MgAuF3 (Pm-3m)

MgAuF3 was built from MgHgF3 (Pm-3m; itself a randomly generated crystal) by replacing Hg by Au.

Method
Quantum ESPRESSO relaxed the cell in PBEsol, with PseudoDojo 0.4.1 norm-conserving PBEsol pseudopotentials, cutoffs of 80 Ry for the orbitals and 320 Ry for the density, and Gaussian smearing of 0.1 eV. A copy was also relaxed with the machine-learned potential PET-MAD-S 1.6 and r2SCAN (VASP).

Computing times, on virtual CPUs of a shared Intel Xeon server
Method | k-points | One run
PBEsol (Quantum ESPRESSO) | 10×10×10 | 2.8 min on 1 CPU
r2SCAN (VASP) | 10×10×10 | not given
PET-MAD-S 1.6 | n/a | under 1 s on 1 CPU
One run is the wall time to compute the 5-atom cell from scratch, at fixed geometry with those k-points, plus any analysis of its bands, orbitals and charges, which differs between methods.

A machine-learned potential finds that this structure, once disturbed, distorts and gains at least 18 meV per atom. The density of states is a broadened average over interpolated bands, and can be 20% or more from the value at the Fermi level itself.

Properties
Property | PBEsol | PET-MAD-S 1.6 | r2SCAN
Band gap (eV) | 0.00 | n/a | 0.39
Formation energy (eV/atom) | −2.102 | −2.404 | −2.398
Volume per atom (Å³) | 12.11 | 12.21 | 12.09
Bulk modulus (GPa) | n/a | 101 | n/a
Density of states at E_F (states/eV per atom) | 0.71 | n/a | n/a
Shear modulus (GPa) | n/a | 38 | n/a
Debye temperature from elasticity (K) | n/a | 327 | n/a
Highest phonon at Γ (cm⁻¹) | 525 | 525 | n/a

It has no band gap in PBEsol, and the states at the Fermi level are mainly Au d.

Stability
At 0 K, PBEsol finds no imaginary vibration at the zone centre, though PET-MAD-S 1.6 finds it unstable, with imaginary vibration in a supercell of 40 atoms (down to 93i cm⁻¹).

Structure
The crystal is cubic (Pm-3m). Its primitive cell in POSCAR format:
MgAuF3
1.0
3.9273 0 0
0 3.9273 0
0 0 3.9273
F Mg Au
3 1 1
Direct
0.5 0.5 0
0 0.5 0.5
0.5 0 0.5
0.5 0.5 0.5
0 0 0